Relaxed surfaces of TiBeSi2Ru4 (I41/amd)

Miller indices refer to the conventional cell with roughly a = 5.8 Å, c = 11.6 Å. A slab's termination, or an adsorbate's site, needn't be the most stable one. Unless it was free, the lattice is the bulk crystal's, which may come from another functional.

A (110) slab (6 Be, 24 Ru, 12 Si and 6 Ti atoms), relaxed in r2SCAN:
48
Lattice="7.1448 0 0 -2.3976 6.7306 0 0 0 25.1105" pbc="T T F"
Ti 2.374 3.365 7.34
Ru 2.339 0.773 7.408
Si 4.658 1.749 7.438
Si 0.089 4.981 7.438
Ru 2.408 5.957 7.408
Ru -0.082 2.482 7.507
Ru 4.829 4.248 7.507
Be 0 0 7.591
Ti 3.572 0 9.439
Si 1.239 1.627 9.432
Si 3.508 5.104 9.432
Ru 5.983 0.903 9.47
Ru 3.573 2.582 9.487
Be -1.199 3.365 9.467
Ru 1.174 4.149 9.487
Ru -1.236 5.828 9.47
Ti 0 0 11.549
Si 4.817 1.628 11.542
Ru 0.037 2.577 11.46
Be 2.374 3.365 11.542
Ru 4.71 4.153 11.46
Si -0.07 5.103 11.542
Ru 2.413 0.896 11.568
Ru 2.334 5.835 11.568
Ru 3.533 2.469 13.543
Ru 1.214 4.261 13.543
Be 3.572 0 13.569
Si 1.129 1.737 13.569
Ti -1.199 3.365 13.562
Si 3.618 4.993 13.569
Ru 5.909 0.788 13.65
Ru -1.162 5.943 13.65
Be 0 0 15.644
Ru 2.373 0.784 15.624
Ru -0.037 2.462 15.64
Ru 4.784 4.268 15.64
Ru 2.374 5.947 15.624
Si 4.707 1.739 15.678
Ti 2.374 3.365 15.672
Si 0.04 4.992 15.678
Be -1.199 3.365 17.519
Ru 6.028 0.883 17.603
Ru -1.281 5.847 17.603
Si 1.288 1.616 17.673
Ru 3.607 2.592 17.702
Ru 1.14 4.139 17.702
Si 3.459 5.114 17.673
Ti 3.572 0 17.77

A (102) slab (10 Be, 40 Ru, 20 Si and 10 Ti atoms), relaxed in r2SCAN:
80
Lattice="5.824 0 0 0 16.4934 0 0 0 23.0806" pbc="T T F"
Ti 2.912 2.099 7.302
Ti 2.912 6.128 7.323
Si 0 1.884 7.365
Si 0 6.342 7.413
Ru 1.472 8.373 7.427
Ru 4.352 8.373 7.427
Ru 1.313 4.118 7.498
Ru 4.511 4.118 7.498
Si 0 10.395 7.547
Ru 1.509 12.384 7.47
Ru 4.314 12.384 7.47
Si 0 14.357 7.482
Ru 1.465 16.382 7.506
Ru 4.359 16.382 7.506
Be 2.912 10.364 7.636
Be 2.912 14.387 7.637
Ru 1.416 2.043 9.419
Ru 4.407 2.043 9.419
Si 2.912 4.066 9.396
Si 2.912 8.207 9.414
Be 0 0.029 9.459
Si 2.912 0.044 9.508
Be 0 4.112 9.538
Ru 1.474 6.152 9.466
Ru 4.35 6.152 9.466
Ti 0 8.268 9.452
Ti 0 12.383 9.48
Si 2.912 12.452 9.511
Ru 1.446 14.494 9.515
Ru 4.378 14.494 9.515
Ru 1.522 10.333 9.559
Ru 4.302 10.333 9.559
Ru 1.464 4.194 11.445
Ru 4.36 4.194 11.445
Ru 1.377 0.016 11.54
Ru 4.447 0.016 11.54
Ti 2.912 2.073 11.491
Si 0 2.152 11.515
Be 2.912 6.196 11.495
Si 0 6.254 11.545
Ru 1.53 8.262 11.54
Ru 4.294 8.262 11.54
Si 0 10.271 11.535
Be 2.912 10.329 11.586
Ru 1.464 12.331 11.636
Ru 4.36 12.331 11.636
Si 0 14.373 11.566
Ti 2.912 14.451 11.589
Ru 1.522 6.192 13.522
Ru 4.302 6.192 13.522
Be 0 12.413 13.543
Be 0 0.002 13.622
Ru 1.446 2.031 13.565
Ru 4.378 2.031 13.565
Ti 0 4.142 13.601
Si 2.912 4.072 13.569
Ti 0 8.257 13.629
Ru 1.474 10.372 13.615
Ru 4.35 10.372 13.615
Si 2.912 16.481 13.573
Si 2.912 8.317 13.667
Si 2.912 12.459 13.685
Ru 1.416 14.482 13.662
Ru 4.407 14.482 13.662
Be 2.912 2.137 15.443
Be 2.912 6.161 15.444
Si 0 6.129 15.533
Ru 1.465 0.142 15.574
Ru 4.359 0.142 15.574
Si 0 2.167 15.598
Ru 1.509 4.14 15.61
Ru 4.314 4.14 15.61
Ru 1.313 12.407 15.582
Ru 4.511 12.407 15.582
Ru 1.472 8.152 15.653
Ru 4.352 8.152 15.653
Si 0 10.183 15.668
Si 0 14.64 15.716
Ti 2.912 10.396 15.757
Ti 2.912 14.426 15.778

A (103) slab (8 Be, 32 Ru, 16 Si and 8 Ti atoms), relaxed in r2SCAN with the first 24 atoms held:
64
Lattice="5.824 0 0 -2.912 10.5074 0 0 0 27.195" pbc="T T F"
Si 0 4.015 11.316
Be 2.912 4.068 11.395
Ru -1.456 6.022 11.845
Ru 1.456 6.022 11.845
Si 0 8.058 12.125
Ti 2.912 8.111 12.204
Ru -1.375 10.132 12.609
Ru 1.375 10.132 12.609
Ti 0 1.647 13.013
Si 2.912 1.699 13.092
Ru 1.456 3.736 13.373
Ru 4.368 3.736 13.373
Be 0 5.69 13.822
Si 2.912 5.742 13.901
Ru -1.375 7.711 14.227
Ru 1.375 7.711 14.227
Be 0 9.733 14.631
Si 2.912 9.68 14.553
Ru 1.456 1.179 15.081
Ru 4.368 1.179 15.081
Si 0 3.216 15.362
Ti 2.912 3.269 15.44
Ru -1.375 5.29 15.845
Ru 1.375 5.29 15.845
Si 0 5.145 7.543
Be 2.912 5.194 7.66
Ru -1.51 6.998 7.825
Ru 1.51 6.998 7.825
Si 0 8.887 8.197
Be 2.912 8.959 8.355
Ru 1.475 0.344 8.63
Ru 4.349 0.344 8.63
Ti 0 2.388 8.841
Si 2.912 2.346 8.948
Ru 1.515 4.431 9.319
Ru 4.308 4.431 9.319
Ti 0 6.523 9.795
Si 2.912 6.562 9.823
Ru -1.452 8.592 10.214
Ru 1.452 8.592 10.214
Si 0 0.094 10.632
Be 2.912 0.055 10.585
Ru 1.502 2.054 10.957
Ru 4.322 2.054 10.957
Ti 2.912 7.318 16.284
Si 0 7.356 16.378
Ru -1.439 9.38 16.645
Ru 1.439 9.38 16.645
Be 0 0.873 17.007
Si 2.912 0.898 17.128
Ru 1.412 2.861 17.452
Ru 4.412 2.861 17.452
Be 0 4.855 17.739
Si 2.912 4.827 17.78
Ru -1.487 6.826 18.329
Ru 1.487 6.826 18.329
Si 2.912 8.866 18.638
Ti 0 8.945 18.775
Ru 1.354 0.467 18.973
Ru 4.47 0.467 18.973
Si 0 2.484 19.458
Ti 2.912 2.581 19.562
Ru 1.322 4.536 19.664
Ru 4.502 4.536 19.664

A (101) slab (8 Be, 32 Ru, 16 Si and 8 Ti atoms), relaxed in r2SCAN:
64
Lattice="5.824 0 0 0 13.049 0 0 0 25.1235" pbc="T T F"
Ru 1.541 9.63 7.56
Ru 4.283 9.63 7.56
Si 2.912 1.19 8.166
Si 0 7.879 8.174
Be 0 1.02 8.3
Be 2.912 7.868 8.302
Ru 1.482 12.361 8.572
Ru 4.342 12.361 8.572
Ru 1.464 5.976 8.685
Ru 4.36 5.976 8.685
Ti 2.912 3.956 9.194
Si 0 4.064 9.325
Ti 0 10.373 9.268
Si 2.912 10.43 9.385
Ru 1.383 2.024 9.832
Ru 4.441 2.024 9.832
Ru 1.517 8.472 10.114
Ru 4.307 8.472 10.114
Si 0 12.957 10.497
Ti 2.912 13.025 10.538
Si 2.912 6.447 10.653
Ti 0 6.516 10.671
Ru 1.468 4.515 11.308
Ru 4.356 4.515 11.308
Ru 1.446 11.07 11.329
Ru 4.378 11.07 11.329
Si 2.912 2.547 11.821
Be 0 2.649 11.878
Si 0 9.06 11.964
Be 2.912 9.128 11.968
Ru 1.38 0.714 12.469
Ru 4.444 0.714 12.469
Ru 1.532 7.149 12.655
Ru 4.292 7.149 12.655
Be 2.912 5.214 13.246
Be 0 11.785 13.156
Si 2.912 11.852 13.159
Si 0 5.316 13.303
Ru 1.444 3.349 13.816
Ru 4.38 3.349 13.816
Ru 1.466 9.842 13.794
Ru 4.358 9.842 13.794
Ti 2.912 1.347 14.452
Si 0 1.417 14.471
Ti 0 7.888 14.586
Si 2.912 7.955 14.626
Ru 1.395 12.441 15.01
Ru 4.429 12.441 15.01
Ru 1.529 5.839 15.292
Ru 4.295 5.839 15.292
Si 0 10.482 15.738
Si 2.912 3.799 15.798
Ti 0 3.907 15.93
Ti 2.912 10.54 15.855
Ru 1.448 1.887 16.439
Ru 4.376 1.887 16.439
Ru 1.43 8.552 16.551
Ru 4.394 8.552 16.551
Be 2.912 6.844 16.824
Be 0 13.044 16.821
Si 2.912 13.034 16.95
Si 0 6.674 16.958
Ru 1.371 11.282 17.564
Ru 4.453 11.282 17.564
